Relaxed structures: amorphous SiO2/HfO2 with an oxide layer of 50% Al and 50% Ti

Each slab has the added oxide between SiO2 below and HfO2 above. Learned potentials melted, quenched and relaxed it. DFT then relaxed only its middle, for up to 12 steps.

A slab (Al4Hf24O110Si24Ti4), relaxed in r2SCAN:
166
Lattice="10.5 0 0 0 10.5 0 0 0 29" pbc="T T F"
O 3.78 10.468 5.332
O 1.109 0.936 5.411
O 9.047 0.356 5.622
O 6.567 9.819 5.591
O 8.426 7.992 5.749
Si 2.573 0.771 6.092
Si 8.095 9.594 6.123
Si 10.237 1.318 6.246
O 6.473 6.124 6.248
O 10.096 2.97 6.256
Si 5.128 10.182 6.256
O 3.135 2.263 6.43
O 8.878 5.301 6.495
Si 7.968 6.648 6.605
O 5.051 3.951 6.776
O 5.435 1.147 6.938
O 4.681 8.892 7.141
Si 4.541 2.48 7.226
Si 9.962 4.317 7.218
Si 5.628 5.337 7.399
O 0.673 5.413 7.498
O 2.347 10.496 7.527
O 8.275 9.634 7.736
O 10.433 0.871 7.801
O 2.32 7.533 7.916
O 4.578 6.407 8.006
O 7.896 7.128 8.174
Si 3.906 7.888 8.155
Si 0.96 6.769 8.392
O 10.276 7.886 8.379
Si 1.273 0.52 8.632
O 6.603 4.826 8.597
O 9.624 3.639 8.665
Si 8.754 8.41 8.688
O 4.354 2.448 8.833
O 1.78 1.954 9.221
O 4.296 8.387 9.655
Si 3.1 2.671 9.793
O 0.428 5.969 9.781
O 1.004 9.98 9.824
O 3.044 4.285 9.948
Si 9.829 4.758 9.965
Si 6.794 4.681 10.197
O 8.688 8.901 10.213
O 8.332 5.253 10.413
O 5.439 5.408 10.832
O 6.785 3.227 10.857
O 3.056 6.587 11.015
O 7.331 0.522 11.099
Si 3.838 5.169 11.07
O 0.027 3.995 11.217
Si 3.771 8.037 11.156
O 3.337 2.05 11.268
Si 1.309 9.505 11.344
O 2.887 9.333 11.506
Si 7.964 9.614 11.465
O 0.648 8.127 11.815
Al 7.398 2.027 11.882
O 6.887 8.555 11.97
O 0.844 0.186 12.372
O 3.555 4.374 12.477
O 4.602 7.808 12.515
O 9.02 2.459 12.607
Si 3.029 2.839 12.641
Si 10.424 3.334 12.654
O 8.897 9.935 12.795
O 1.425 2.838 13.02
O 8.947 6.83 13.058
Al 10.495 7.401 13.23
Si 5.905 8.4 13.228
Si 10.258 10.353 13.512
O 6.79 2.057 13.656
O 3.806 2.049 13.801
O 5.586 9.895 13.829
O 7.244 4.79 13.922
O 9.958 4.188 13.988
Ti 8.106 3.373 14.301
Al 7.816 6.446 14.263
O 0.204 8.975 14.339
O 6.455 7.495 14.408
O 10.239 1.071 14.575
Ti 6.02 0.767 14.829
O 0.704 6.495 14.751
Al 3.37 1.883 15.424
O 7.458 0.397 15.781
O 8.713 6.46 15.811
Ti 0.806 7.974 15.842
O 2.061 0.785 15.941
Hf 10.322 4.838 15.947
Si 0.493 1.314 16.014
O 8.526 3.667 16.058
O 4.63 0.848 16.176
O 0.588 2.915 16.31
O 2.47 8.082 16.328
O 3.533 3.267 16.392
O 10.217 0.305 17.027
O 1.419 5.368 17.364
O 10.289 7.999 17.393
Hf 8.187 0.547 17.621
O 6.822 2.288 17.644
O 6.963 5.371 17.691
Hf 8.299 7.041 17.744
Hf 3.318 0.245 17.794
O 9.465 5.239 17.847
O 4.073 5.704 17.945
O 4.603 9.009 17.856
O 7.704 9.013 17.865
Hf 2.883 3.996 18.012
Ti 8.062 3.782 18.146
O 9.206 2.246 18.17
Hf 3.158 7.507 18.183
O 2.156 1.791 18.451
O 2.06 9.461 18.564
Hf 0.281 8.9 19.235
Hf 0.342 2.176 19.325
Hf 0.379 5.535 19.286
Hf 5.665 5.542 19.251
Hf 6.027 9.012 19.272
O 6.983 0.374 19.391
Hf 5.822 2.086 19.364
O 1.614 7.186 19.45
O 6.886 7.195 19.352
O 4.383 0.543 19.537
O 4.362 3.683 19.555
O 1.527 3.913 19.565
O 9.941 0.23 19.721
O 6.922 3.824 19.663
O 9.525 7.262 19.69
O 9.558 3.87 19.834
O 4.441 7.374 19.82
O 0.293 2.056 21.403
O 5.546 2.056 21.409
O 0.296 5.552 21.401
O 5.545 5.557 21.41
O 0.295 9.053 21.403
O 5.548 9.053 21.408
O 3.02 2.059 21.605
O 8.266 2.057 21.597
O 3.019 5.559 21.604
O 8.268 5.56 21.596
O 3.018 9.06 21.605
O 8.27 9.057 21.597
Hf 4.134 0.309 21.896
Hf 9.383 0.309 21.885
Hf 4.135 3.81 21.894
Hf 9.383 3.808 21.883
Hf 4.132 7.311 21.895
Hf 9.384 7.308 21.884
Hf 1.547 2.057 22.989
Hf 6.8 2.055 22.991
Hf 1.546 5.556 22.99
Hf 6.802 5.558 22.991
Hf 1.545 9.057 22.991
Hf 6.802 9.054 22.991
O 0.254 0.307 23.358
O 2.694 0.308 23.42
O 5.508 0.307 23.366
O 7.949 0.306 23.413
O 0.253 3.808 23.358
O 2.695 3.808 23.418
O 5.507 3.81 23.366
O 7.947 3.808 23.41
O 0.253 7.308 23.358
O 2.692 7.308 23.419
O 5.506 7.312 23.365
O 7.95 7.306 23.414

A slab (Al4Hf24O110Si24Ti4), relaxed in r2SCAN:
166
Lattice="10.5 0 0 0 10.5 0 0 0 29" pbc="T T F"
O 0.8 4.905 5.425
O 2.121 7.28 5.409
O 3.674 9.359 5.714
O 4.831 1.484 5.819
O 0.813 2.128 5.77
O 10.127 7.461 5.78
O 3.021 3.514 5.886
Si 0.868 6.426 5.993
O 6.137 9.443 6.049
Si 1.425 3.586 6.173
O 0.05 10.174 6.183
Si 4.831 10.38 6.293
Si 3.241 7.932 6.381
Si 4.372 2.923 6.574
O 5.405 4.219 6.559
O 4.287 6.705 6.565
Si 9.913 8.779 6.734
O 6.742 6.724 6.802
Si 0.687 0.964 6.92
Si 6.857 8.357 7.045
O 8.355 8.876 6.963
Si 5.452 5.758 7.172
O 1.055 6.288 7.611
O 2.126 0.716 7.663
O 1.073 3.748 7.749
O 2.691 8.242 7.898
O 4.603 10.493 7.885
O 10.264 1.556 8.144
O 4.023 2.496 8.117
O 0.096 8.623 8.196
Si 3.498 0.993 8.515
Si 1.317 7.613 8.501
O 6.269 8.581 8.531
O 5.309 5.519 8.779
Si 0.381 2.865 8.903
O 9.601 3.472 9.71
O 1.488 2.551 10.03
O 3.633 4.002 10.036
O 3.407 0.695 10.088
O 1.449 7.597 10.103
Si 6.6 8.922 10.11
Si 4.65 5.229 10.201
O 8.171 9.237 10.457
O 5.792 10.236 10.484
O 1.399 5.145 10.647
O 9.278 1.109 10.822
Si 2.244 3.767 10.762
O 3.737 6.45 10.785
Si 9.142 2.704 11.07
Si 2.132 6.524 11.08
Si 4.625 0.607 11.175
O 5.235 2.095 11.246
O 5.768 4.738 11.24
O 6.163 7.769 11.237
O 7.668 3.082 11.512
Si 8.944 10.189 11.519
Si 6.114 3.269 11.867
O 10.337 9.506 12.063
O 10.152 3.134 12.271
O 2.427 3.536 12.345
O 4.17 0.004 12.567
O 1.93 6.788 12.661
Si 6.436 7.607 12.83
O 8.049 0.073 12.853
O 1.364 1.01 12.852
O 8.016 7.736 13.115
Ti 1.097 2.706 13.238
Si 0.719 10.098 13.303
O 5.836 3.304 13.438
O 5.921 6.213 13.635
O 2.068 9.286 13.733
O 5.567 8.579 13.851
Al 3.92 9.571 13.998
Si 8.562 0.522 14.337
O 9.277 5.282 14.292
Ti 1.845 7.349 14.374
O 10.116 0.004 14.454
O 8.584 2.148 14.474
Al 5.873 4.593 14.505
O 2.933 2.82 14.685
Hf 8.978 7.137 14.706
O 0.232 7.989 14.766
O 0.479 3.377 14.95
O 3.593 7.904 15.047
Ti 9.062 3.726 15.197
Ti 5.246 7.136 15.323
O 3.946 0.227 15.399
Al 2.024 4.118 15.447
O 1.53 5.779 15.361
O 4.566 5.299 15.534
O 7.696 10.401 15.54
O 7.265 4.342 15.574
Si 3.08 1.574 15.703
O 7.274 7.046 15.774
O 1.614 1.125 16.21
O 3.849 2.12 17.038
O 9.524 6.803 17.069
O 2.215 4.109 17.225
O 9.407 4.286 17.151
Hf 7.505 5.61 17.249
O 5.477 6.811 17.238
O 5.866 9.359 17.385
Hf 7.609 0.06 17.531
O 2.492 6.557 17.549
O 2.524 9.288 17.457
O 9.535 9.619 17.533
Hf 0.679 5.629 17.604
Hf 4.316 0.159 17.746
O 8.517 1.767 17.689
Hf 0.92 0.036 17.75
O 5.969 4.357 17.808
Hf 4.151 5.307 17.778
O 5.929 1.318 18.451
O 0.481 1.726 18.774
O 2.754 0.851 18.882
Hf 2.341 2.737 18.864
Hf 9.412 3.013 18.858
O 7.634 6.839 18.884
Hf 5.873 7.989 18.948
Hf 9.401 8.065 18.858
Hf 2.483 7.965 18.977
Al 5.974 3.032 19.075
O 0.582 6.885 19.122
O 4.132 3.785 19.328
O 0.669 4.212 19.271
O 4.237 6.687 19.325
O 7.655 9.357 19.34
O 0.726 9.311 19.434
O 4.25 9.296 19.418
O 7.636 3.808 19.452
O 2.412 2.871 21.039
O 5.909 2.873 21.041
O 9.411 2.867 21.043
O 2.411 8.119 21.055
O 5.91 8.12 21.055
O 9.41 8.117 21.054
O 2.412 0.145 21.242
O 5.914 0.145 21.245
O 9.412 0.14 21.247
O 2.411 5.397 21.24
O 5.917 5.397 21.245
O 9.414 5.395 21.241
Hf 0.662 4.283 21.525
Hf 4.162 4.285 21.525
Hf 7.664 4.283 21.528
Hf 0.663 9.531 21.538
Hf 4.162 9.532 21.538
Hf 7.661 9.53 21.54
Hf 2.413 1.621 22.624
Hf 5.913 1.621 22.626
Hf 9.413 1.617 22.627
Hf 2.413 6.864 22.634
Hf 5.914 6.866 22.636
Hf 9.414 6.863 22.634
O 0.665 2.912 22.996
O 4.159 2.913 22.996
O 7.658 2.91 22.998
O 0.663 8.158 23.01
O 4.161 8.158 23.01
O 7.658 8.157 23.012
O 0.663 0.473 23.057
O 4.163 0.474 23.055
O 7.663 0.472 23.06
O 0.662 5.717 23.056
O 4.162 5.718 23.054
O 7.668 5.717 23.059

A slab (Al4Hf24O110Si24Ti4), relaxed in r2SCAN:
166
Lattice="10.5 0 0 0 10.5 0 0 0 29" pbc="T T F"
O 8.537 1.519 5.429
O 7.318 6.586 5.531
O 7.627 9.33 5.465
O 8.149 4.062 5.704
O 9.685 7.836 5.661
O 0.241 3.421 5.772
O 1.026 5.926 5.935
Si 9.214 2.897 6.088
O 5.529 4.662 6.076
Si 8.112 7.9 6.095
Si 7.677 0.293 6.16
O 2.837 4.144 6.323
Si 7.079 5.138 6.265
Si 0.442 7.311 6.514
O 6.146 0.677 6.593
Si 1.261 4.443 6.573
O 1.574 8.473 6.78
Si 4.309 4.074 7.001
O 4.557 2.524 7.314
O 8.451 0.153 7.577
O 9.367 2.627 7.686
O 7.882 7.853 7.716
Si 5.653 1.527 7.912
O 7.405 5.312 7.857
O 10.353 6.924 7.964
O 3.285 7.091 8.077
O 0.984 4.418 8.193
Si 2.449 8.462 8.163
Si 8.473 1.536 8.446
O 4.376 4.827 8.436
O 7.002 2.208 8.516
O 3.362 9.729 8.511
Si 7.291 6.694 8.705
O 5.745 7.101 8.854
Si 4.351 6.326 9.012
O 4.962 0.946 9.244
Si 9.856 7.172 9.472
O 1.584 8.504 9.586
O 9.568 8.756 9.614
O 9.146 1.001 9.815
Si 0.846 4.673 9.813
O 8.363 6.578 9.889
Si 3.94 10.388 9.855
O 0.401 6.199 10.26
O 10.184 3.775 10.547
O 2.283 4.357 10.499
Si 9.341 10.057 10.517
O 4.018 6.276 10.582
O 2.572 0.172 10.698
Si 1.609 9.368 11.008
O 4.808 9.598 10.999
O 7.964 9.811 11.345
Si 3.491 4.975 11.399
O 0.187 10.056 11.421
O 4.707 3.877 11.525
O 5.528 1.381 12.148
Si 9.888 3.833 12.158
O 2.033 8.318 12.174
Si 4.954 10.366 12.427
O 8.743 4.993 12.559
O 9.172 2.496 12.719
Si 5.29 2.906 12.687
O 0.812 3.916 12.898
O 3.077 5.434 12.892
Si 7.69 9.744 12.912
O 3.639 0.016 13.314
O 6.696 3.449 13.325
O 6.094 9.467 13.274
O 7.733 0.683 13.627
O 8.773 8.759 13.585
Si 7.543 4.832 13.667
O 4.094 2.786 13.808
O 6.254 5.819 13.864
Ti 2.098 7.605 13.879
Si 8.89 1.696 14.095
Hf 2.204 4.209 14.298
O 1.142 6.122 14.549
O 10.301 1.03 14.559
Al 3.554 1.236 14.552
O 3.726 7.496 14.744
O 1.071 8.819 14.748
O 8.428 4.947 15.097
Ti 9.765 8.994 15.112
Ti 5.15 6.461 15.203
O 2.229 2.106 15.293
O 8.372 2.43 15.468
Al 10.214 5.604 15.549
O 6.284 7.787 15.527
O 0.464 3.933 15.553
Al 0.527 2.174 15.684
O 3.642 4.85 15.719
O 4.446 0.294 15.779
O 9.403 7.328 15.777
O 8.442 10.188 15.784
Hf 6.354 9.705 15.894
Ti 7.783 3.784 16.667
O 6.064 3.782 16.756
O 6.566 0.718 17.274
O 10.466 1.707 17.286
O 5.172 6.211 17.343
O 0.061 5.858 17.353
O 5.115 8.992 17.541
O 10.219 9.254 17.515
Hf 4.009 4.249 17.555
O 7.713 8.909 17.552
Hf 8.733 0.508 17.698
Hf 3.899 0.217 17.766
O 7.964 5.493 17.761
O 4.366 2.198 17.899
Hf 9.1 7.346 17.876
Al 4.008 7.487 18.103
O 8.058 2.633 18.172
O 2.745 8.758 18.152
O 2.135 3.676 18.33
O 2.977 6.03 18.456
O 2.17 0.635 18.718
Hf 6.239 2.033 18.884
Hf 0.883 2.218 19.008
Hf 1.121 5.463 18.963
Hf 6.437 5.866 19.011
Hf 1.033 9.361 19.002
Hf 6.522 9.191 19.122
O 7.635 0.366 19.441
O 5.402 4.066 19.384
O 0.086 7.417 19.432
O 5.033 0.296 19.502
O 10.258 0.461 19.536
O 7.699 7.406 19.455
O 10.4 3.926 19.586
O 5.085 7.462 19.556
O 1.046 2.171 21.184
O 6.294 2.176 21.163
O 1.045 5.675 21.187
O 6.292 5.68 21.166
O 1.046 9.178 21.185
O 6.291 9.186 21.162
O 3.764 2.178 21.367
O 9.019 2.172 21.371
O 3.762 5.679 21.363
O 9.019 5.676 21.374
O 3.762 9.179 21.365
O 9.018 9.175 21.369
Hf 4.881 0.429 21.646
Hf 4.88 3.929 21.647
Hf 4.879 7.431 21.644
Hf 10.136 0.424 21.666
Hf 10.134 3.924 21.668
Hf 10.135 7.427 21.668
Hf 2.301 2.175 22.766
Hf 7.542 2.174 22.752
Hf 2.301 5.677 22.766
Hf 7.542 5.677 22.753
Hf 2.301 9.177 22.767
Hf 7.542 9.178 22.75
O 1.005 0.428 23.143
O 6.249 0.433 23.122
O 1.004 3.926 23.143
O 6.248 3.931 23.12
O 1.005 7.428 23.143
O 6.249 7.436 23.116
O 3.45 0.426 23.183
O 8.691 0.423 23.185
O 3.448 3.928 23.181
O 8.688 3.924 23.184
O 3.449 7.427 23.182
O 8.689 7.427 23.186

A slab (Al4Hf24O110Si24Ti4), relaxed in r2SCAN:
166
Lattice="10.5 0 0 0 10.5 0 0 0 29" pbc="T T F"
O 0.289 7.352 5.443
O 8.168 8.371 5.442
O 7.539 0.433 5.601
O 2.95 8.216 5.648
O 5.524 9.154 5.573
O 8.546 5.795 5.651
O 7.878 3.098 5.977
Si 9.219 7.242 5.976
Si 7.068 9.426 6.043
O 3.415 0.221 6.304
O 10.325 4.081 6.348
Si 4.06 9.236 6.303
O 9.895 1.526 6.37
Si 1.636 7.568 6.37
Si 8.265 1.59 6.479
O 1.94 2.366 6.497
Si 8.732 4.411 6.47
Si 0.412 2.685 6.913
O 2.099 6.208 7.142
Si 2.875 1.327 7.347
O 9.375 7.399 7.593
O 1.203 8.597 7.559
O 7.112 9.356 7.675
O 4.313 8.902 7.854
O 4.19 2.051 7.993
O 8.316 4.594 8.014
O 7.849 1.303 8.057
O 9.588 9.929 8.307
Si 10.303 8.498 8.357
O 1.874 0.763 8.537
O 0.317 2.795 8.542
O 5.764 4.244 8.543
O 3.12 4.274 8.568
Si 2.657 5.803 8.617
Si 8.041 10.284 8.643
Si 4.426 3.384 8.896
O 3.954 6.67 9.073
Si 7.244 4.396 9.212
Si 4.181 8.273 9.316
Si 0.894 1.61 9.53
O 1.54 6.008 9.819
O 0.067 8.178 9.89
O 2.905 8.897 10.053
O 7.548 3.09 10.156
O 7.306 5.671 10.235
O 7.857 10.241 10.245
O 5.522 8.607 10.252
O 10.326 0.702 10.392
O 4.579 2.97 10.426
O 1.85 2.238 10.651
Si 0.782 7.05 10.78
O 4.671 0.378 11.204
Si 9.067 0.18 11.293
Si 5.386 9.484 11.633
Si 4.698 1.958 11.658
O 10.054 6.515 11.693
Al 2.551 9.195 11.706
Si 7.538 2.797 11.759
Si 7.142 5.747 11.854
O 1.566 7.769 12.048
O 8.55 1.54 12.052
Si 1.937 1.747 12.21
O 5.57 6.063 12.158
O 9.341 9.291 12.179
O 1.896 0.133 12.336
O 6.12 2.257 12.349
O 7.702 4.3 12.429
O 4.164 8.511 12.375
O 3.461 2.194 12.643
O 7.827 7.043 12.574
Si 9.313 7.685 12.639
O 6.394 9.759 12.84
O 0.742 2.552 12.921
Si 4.558 6.96 13.044
O 3.198 6.117 13.123
Ti 1.613 6.66 13.916
O 10.074 7.472 14.09
Al 0.995 3.355 14.4
O 5.21 7.444 14.426
O 1.185 5.103 14.747
Hf 6.583 10.211 14.837
O 8.069 0.966 14.86
O 2.341 2.534 15.017
O 2.42 7.586 15.142
O 7.667 8.501 15.123
O 7.177 5.384 15.506
O 4.736 0.245 15.636
O 10.316 3.211 15.732
O 5.164 3.387 15.657
Ti 6.5 6.978 15.737
Ti 8.992 1.93 16.099
Hf 3.808 2.116 16.127
Hf 9.43 7.875 16.098
O 0.312 9.194 16.209
Al 6.51 4.06 16.483
Al 3.366 7.151 16.547
O 7.742 2.843 16.913
O 5.051 6.746 16.902
O 6.688 10.213 17.034
Hf 0.956 4.443 17.178
O 10.093 6.288 17.205
O 7.467 7.395 17.349
O 2.363 5.997 17.432
O 2.632 0.5 17.52
O 9.731 0.928 17.467
O 2.492 3.176 17.611
O 3.282 8.443 17.788
Hf 0.843 10.015 17.937
Hf 4.592 10.097 17.86
O 4.943 1.745 17.964
O 6.098 4.58 18.157
O 9.262 8.773 18.206
Ti 7.498 9.448 18.419
O 10.431 3.55 18.542
Hf 6.087 6.565 18.868
O 5.87 8.712 18.933
Hf 9.73 6.958 19.149
Hf 2.864 1.922 19.224
Hf 2.489 7.03 19.228
O 0.966 8.408 19.184
Hf 9.382 2.048 19.273
Hf 5.93 2.895 19.349
O 7.903 0.325 19.58
O 0.849 0.878 19.578
O 0.861 5.84 19.645
O 4.081 0.268 19.696
O 4.279 6.164 19.66
O 7.926 6.155 19.654
O 7.859 3.098 19.769
O 4.137 3.25 19.973
O 2.565 1.766 21.321
O 6.062 1.762 21.32
O 9.565 1.76 21.32
O 2.558 7.014 21.316
O 6.064 7.011 21.317
O 9.567 7.011 21.317
O 2.563 4.487 21.511
O 6.065 4.486 21.511
O 9.564 4.482 21.507
O 2.565 9.739 21.512
O 6.064 9.736 21.509
O 9.564 9.735 21.509
Hf 0.815 0.355 21.803
Hf 4.315 0.356 21.804
Hf 7.815 0.353 21.802
Hf 0.813 5.605 21.799
Hf 4.314 5.603 21.799
Hf 7.816 5.602 21.8
Hf 2.563 3.02 22.904
Hf 6.064 3.018 22.903
Hf 9.564 3.018 22.902
Hf 2.562 8.268 22.9
Hf 6.064 8.268 22.899
Hf 9.564 8.267 22.9
O 0.814 1.728 23.275
O 4.315 1.728 23.276
O 7.814 1.727 23.271
O 0.812 4.169 23.329
O 4.313 4.17 23.329
O 7.815 4.169 23.33
O 0.814 6.976 23.273
O 4.31 6.978 23.267
O 7.816 6.977 23.27
O 0.813 9.419 23.329
O 4.314 9.418 23.329
O 7.813 9.418 23.328

A slab (Al4Hf24O110Si24Ti4), relaxed in r2SCAN:
166
Lattice="10.5 0 0 0 10.5 0 0 0 29" pbc="T T F"
O 8.62 4.161 5.315
O 5.714 4.137 5.508
O 0.747 5.16 5.473
O 2.702 7.331 5.601
O 5.277 7.773 5.787
O 3.892 2.138 5.935
O 7.341 6.293 5.924
Si 7.195 4.681 5.986
Si 10.064 4.243 6.135
O 3.81 9.864 6.112
O 3.202 4.806 6.223
Si 2.022 5.938 6.19
Si 4.367 3.67 6.358
Si 3.845 8.242 6.355
O 0.061 2.708 6.484
Si 6.628 7.547 6.641
O 7.486 8.92 6.573
O 9.301 0.423 6.753
Si 3.911 0.792 6.893
Si 8.727 9.537 7.404
O 7.202 4.192 7.523
O 9.757 8.275 7.486
Si 9.943 1.676 7.608
O 9.688 4.899 7.586
O 1.394 6.51 7.572
O 2.667 0.768 7.904
O 5.21 1.019 7.889
O 4.679 3.568 7.947
O 3.847 7.892 7.959
O 6.277 7.185 8.208
Si 0.535 7.675 8.293
Si 8.517 4.153 8.443
O 1.433 8.998 8.537
O 8.979 2.593 8.56
O 0.371 0.977 8.739
Si 1.675 0.043 8.941
Si 5.148 2.332 8.876
O 8.257 10.079 8.855
Si 4.896 7.31 9.066
O 6.596 2.629 9.633
O 8.108 5.157 9.598
O 4.377 5.842 9.583
O 10.459 7.07 9.672
O 4.227 1.938 10.18
O 4.937 8.149 10.411
O 2.006 0.06 10.518
Si 8.318 10.172 10.478
O 8.568 1.245 10.959
Si 7.416 2.377 11.034
Si 7.723 5.316 11.126
Si 9.859 7.518 11.1
O 9.441 9.102 11.053
O 6.885 9.916 11.056
Si 4.357 5.494 11.153
O 4.345 3.97 11.502
O 6.116 5.785 11.525
O 8.546 6.641 11.525
O 7.991 3.796 11.641
Al 5.455 9.251 11.64
Si 4.56 2.376 11.737
O 3.099 6.179 11.912
O 4.193 10.427 11.935
Si 2.604 10.173 11.975
O 6.189 2.06 12.087
O 0.49 7.068 12.156
O 2.526 8.614 12.341
Si 2.02 7.146 12.69
O 6.14 8.228 13.034
O 1.694 0.412 13.136
O 4.074 2.165 13.25
Al 6.25 6.474 13.191
O 7.696 5.798 13.839
O 4.874 5.949 14.025
O 5.955 10.463 14.094
Hf 5.808 1.878 14.345
O 1.875 6.941 14.296
Si 6.427 9 14.515
O 7.455 2.963 14.571
Ti 1.209 0.692 14.859
O 7.955 8.892 14.96
O 0.709 2.605 15.072
Hf 7.853 4.658 15.332
O 10.148 0.099 15.463
Al 4.911 6.604 15.594
O 5.498 8.247 15.596
O 4.885 3.003 15.716
O 2.092 9.646 15.746
O 2.801 1.337 15.966
O 9.747 5.029 16.045
Hf 1.616 7.685 16.13
Ti 0.792 3.933 16.153
Al 9.108 9.33 16.153
O 6.302 5.61 16.313
O 6.398 0.933 16.444
Si 3.632 2.622 16.572
O 3.461 6.594 16.592
O 10.231 8.067 16.669
O 2.619 3.89 16.764
Ti 2.819 10.49 17.424
O 1.188 5.95 17.571
O 8.081 9.606 17.749
Ti 6.396 0.129 17.9
O 0.279 3.439 17.852
O 8.053 4.075 17.89
O 2.269 8.69 17.907
O 3.955 1.818 18
O 4.633 9.832 18.008
O 4.746 4.245 18.125
Hf 6.448 5.404 18.27
Hf 3.108 5.548 18.285
Hf 9.78 5.475 18.258
O 1.615 0.879 18.48
O 7.979 6.679 18.46
O 5.03 6.708 18.759
O 6.488 1.634 19.188
Hf 8.374 8.418 19.436
Hf 0.893 2.446 19.468
Hf 8.157 2.838 19.544
Hf 4.739 2.878 19.517
O 10.109 7.024 19.518
Hf 4.425 8.433 19.515
Hf 1.181 8.284 19.573
O 9.652 1.627 19.683
O 2.721 6.901 19.747
O 2.808 3.821 19.819
O 6.41 9.158 19.91
O 6.414 4.153 20.027
O 9.768 4.279 19.977
O 9.973 9.465 20.022
O 2.846 9.554 20.136
O 1.116 2.995 21.644
O 4.615 3.001 21.641
O 8.123 2.995 21.643
O 4.619 8.249 21.649
O 1.12 8.244 21.651
O 8.127 8.244 21.652
O 1.115 0.272 21.847
O 4.617 0.274 21.841
O 8.12 0.271 21.845
O 1.118 5.523 21.844
O 4.619 5.527 21.837
O 8.12 5.524 21.841
Hf 2.869 4.412 22.125
Hf 6.368 4.414 22.124
Hf 9.869 4.41 22.129
Hf 2.866 9.661 22.134
Hf 6.367 9.662 22.133
Hf 9.869 9.659 22.138
Hf 1.116 1.75 23.232
Hf 8.117 1.748 23.23
Hf 4.616 1.75 23.226
Hf 1.119 6.996 23.236
Hf 4.62 6.997 23.231
Hf 8.122 6.995 23.235
O 2.866 3.045 23.6
O 6.365 3.044 23.596
O 9.867 3.044 23.605
O 2.868 8.293 23.608
O 6.37 8.293 23.605
O 9.872 8.291 23.614
O 2.867 0.604 23.656
O 6.365 0.604 23.654
O 9.866 0.602 23.66
O 2.872 5.85 23.653
O 9.868 5.849 23.657
O 6.369 5.851 23.652
